Relaxed surfaces of Zn2VO4 (Imma)

Miller indices refer to the conventional cell with roughly a = 5.9 Å, b = 5.9 Å, c = 8.5 Å. A slab's termination, or an adsorbate's site, needn't be the most stable one. Unless it was free, the lattice is the bulk crystal's, which may come from another functional.

A (001) slab with H added as an adsorbate (1 H, 32 O, 8 V and 16 Zn atoms, net moment 1 μB), relaxed in r2SCAN+U with the first 20 atoms held:
57
Lattice="5.9292 0 0 0 11.8679 0 0 0 22.9654" pbc="T T F"
O 2.966 0.091 5.845
O 2.948 2.883 5.84
O 2.968 6.024 5.839
O 2.952 8.821 5.836
V 2.962 1.489 6.73
V 2.953 7.424 6.723
Zn 2.958 4.455 7.055
Zn 2.959 10.387 7.057
O 1.506 1.478 7.826
O 4.423 1.5 7.818
O 1.496 7.415 7.812
O 4.405 7.433 7.82
Zn 5.924 2.983 8.103
Zn 5.925 5.928 8.109
Zn 5.916 8.912 8.109
Zn 0.001 11.861 8.11
O 1.378 4.446 8.171
O 4.535 4.454 8.179
O 1.38 10.369 8.178
O 4.54 10.407 8.175
Zn 2.968 1.479 9.362
Zn 2.93 7.417 9.359
O 0.002 5.844 10.141
O 5.925 3.106 10.163
V 1.479 4.467 10.228
V 4.439 4.458 10.217
O 5.881 9.002 10.161
V 1.475 10.372 10.234
V 4.444 10.373 10.226
O 0.036 11.751 10.15
O 2.945 3.074 10.316
O 2.965 5.81 10.309
O 2.917 9.01 10.32
O 2.998 11.745 10.309
Zn 0.01 1.487 11.09
Zn 5.844 7.412 11.177
Zn 2.956 2.968 12.329
O 4.338 4.422 12.258
O 1.599 4.475 12.297
O 1.579 10.401 12.287
O 4.335 10.37 12.274
Zn 2.967 11.851 12.34
Zn 2.986 5.949 12.374
Zn 2.961 8.882 12.364
O 1.465 1.492 12.65
O 4.493 1.47 12.655
O 1.442 7.429 12.714
O 4.43 7.393 12.68
Zn 5.919 4.377 13.313
Zn 5.917 10.42 13.367
V 0.014 1.481 13.742
V 0.005 7.508 13.853
O 0.022 0.092 14.636
O 0.019 2.88 14.638
O 5.738 5.829 14.691
O 5.763 8.938 14.661
H 0.149 5.604 15.562

A (001) slab with H added as an adsorbate (1 H, 32 O, 8 V and 16 Zn atoms, net moment 1 μB), relaxed in r2SCAN+U with the first 20 atoms held:
57
Lattice="5.9292 0 0 0 11.8679 0 0 0 22.9654" pbc="T T F"
O 2.966 0.091 5.845
O 2.948 2.883 5.84
O 2.968 6.024 5.839
O 2.952 8.821 5.836
V 2.962 1.489 6.73
V 2.953 7.424 6.723
Zn 2.958 4.455 7.055
Zn 2.959 10.387 7.057
O 1.506 1.478 7.826
O 4.423 1.5 7.818
O 1.496 7.415 7.812
O 4.405 7.433 7.82
Zn 5.924 2.983 8.103
Zn 5.925 5.928 8.109
Zn 5.916 8.912 8.109
Zn 0.001 11.861 8.11
O 1.378 4.446 8.171
O 4.535 4.454 8.179
O 1.38 10.369 8.178
O 4.54 10.407 8.175
Zn 2.94 1.47 9.374
Zn 2.893 7.431 9.37
O 0.002 3.081 10.146
O 5.884 5.832 10.141
V 1.456 4.436 10.23
V 4.426 4.464 10.227
O 0.034 9.029 10.152
V 4.48 10.358 10.21
O 0.036 11.773 10.163
O 2.98 3.084 10.301
O 2.885 5.823 10.316
V 1.493 10.426 10.256
O 3.014 11.717 10.321
O 2.918 9.025 10.353
Zn 5.882 7.421 11.116
Zn 5.681 1.518 11.15
O 4.356 4.5 12.247
O 4.498 10.237 12.249
O 1.568 4.386 12.308
Zn 2.944 2.996 12.356
Zn 2.943 5.918 12.356
Zn 2.975 8.892 12.374
O 1.679 10.548 12.443
Zn 3.254 11.73 12.394
H 1.249 0.439 12.644
O 4.204 1.513 12.624
O 1.491 7.436 12.63
O 1.07 1.408 12.69
O 4.501 7.395 12.673
Zn 5.901 4.408 13.43
Zn 0.052 10.361 13.551
V 0.042 7.395 13.754
V 5.549 1.499 14.047
O 0.081 6.002 14.625
O 0.066 8.758 14.689
O 5.695 3.015 14.757
O 5.609 11.828 14.751

A (001) slab with H added as an adsorbate (1 H, 32 O, 8 V and 16 Zn atoms, net moment 1 μB), relaxed in r2SCAN+U with the first 20 atoms held:
57
Lattice="5.9292 0 0 0 11.8679 0 0 0 22.9654" pbc="T T F"
O 2.966 0.091 5.845
O 2.948 2.883 5.84
O 2.968 6.024 5.839
O 2.952 8.821 5.836
V 2.962 1.489 6.73
V 2.953 7.424 6.723
Zn 2.958 4.455 7.055
Zn 2.959 10.387 7.057
O 1.506 1.478 7.826
O 4.423 1.5 7.818
O 1.496 7.415 7.812
O 4.405 7.433 7.82
Zn 5.924 2.983 8.103
Zn 5.925 5.928 8.109
Zn 5.916 8.912 8.109
Zn 0.001 11.861 8.11
O 1.378 4.446 8.171
O 4.535 4.454 8.179
O 1.38 10.369 8.178
O 4.54 10.407 8.175
Zn 2.968 1.484 9.362
Zn 2.956 7.424 9.36
O 5.885 3.097 10.152
V 1.473 4.474 10.22
V 4.436 4.465 10.22
O 0.032 5.838 10.157
O 5.885 9 10.158
V 1.48 10.375 10.228
V 4.447 10.37 10.228
O 0.037 11.747 10.151
O 2.911 3.092 10.299
O 2.999 5.829 10.32
O 2.917 9.015 10.322
O 3.004 11.749 10.305
Zn 0.013 1.487 11.078
Zn 5.921 7.42 11.198
Zn 2.947 2.976 12.326
O 4.326 4.427 12.271
O 1.595 4.484 12.277
O 1.589 10.418 12.281
O 4.339 10.359 12.273
Zn 2.975 11.852 12.335
Zn 2.969 5.973 12.362
Zn 2.954 8.881 12.368
O 1.427 1.51 12.643
O 4.449 1.466 12.65
O 1.449 7.441 12.702
O 4.465 7.399 12.7
Zn 5.925 4.352 13.294
Zn 5.927 10.412 13.35
V 5.906 1.477 13.733
V 5.924 7.474 13.892
O 5.925 0.088 14.624
O 5.898 2.873 14.636
O 0.002 5.793 14.698
O 5.895 8.939 14.651
H 5.924 5.517 15.617

A (001) slab (32 O, 8 V and 16 Zn atoms), relaxed in r2SCAN+U with the first 20 atoms held:
56
Lattice="5.9292 0 0 0 11.8679 0 0 0 22.9654" pbc="T T F"
O 2.966 0.091 5.845
O 2.948 2.883 5.84
O 2.968 6.024 5.839
O 2.952 8.821 5.836
V 2.962 1.489 6.73
V 2.953 7.424 6.723
Zn 2.958 4.455 7.055
Zn 2.959 10.387 7.057
O 1.506 1.478 7.826
O 4.423 1.5 7.818
O 1.496 7.415 7.812
O 4.405 7.433 7.82
Zn 5.924 2.983 8.103
Zn 5.925 5.928 8.109
Zn 5.916 8.912 8.109
Zn 0.001 11.861 8.11
O 1.378 4.446 8.171
O 4.535 4.454 8.179
O 1.38 10.369 8.178
O 4.54 10.407 8.175
Zn 2.967 1.486 9.364
Zn 2.953 7.419 9.362
O 5.884 3.086 10.147
O 0.033 5.821 10.146
O 5.88 9.018 10.148
O 0.037 11.754 10.149
V 4.44 4.449 10.231
V 1.475 4.455 10.232
V 1.477 10.388 10.231
V 4.442 10.385 10.232
O 2.913 3.086 10.314
O 3.001 5.82 10.315
O 2.914 9.019 10.314
O 3.006 11.753 10.316
Zn 0.001 1.487 11.099
Zn 5.919 7.419 11.101
O 4.343 4.423 12.287
O 1.572 4.48 12.286
O 1.573 10.413 12.287
O 4.343 10.356 12.288
Zn 2.948 2.977 12.353
Zn 2.966 5.925 12.355
Zn 2.946 8.911 12.354
Zn 2.97 11.859 12.355
O 1.454 1.504 12.644
O 4.47 1.465 12.644
O 1.447 7.437 12.644
O 4.463 7.398 12.647
Zn 5.922 4.45 13.408
Zn 5.923 10.383 13.408
V 5.925 1.483 13.735
V 5.92 7.417 13.737
O 0.008 0.085 14.622
O 5.915 2.88 14.622
O 0.003 6.019 14.623
O 5.909 8.813 14.624
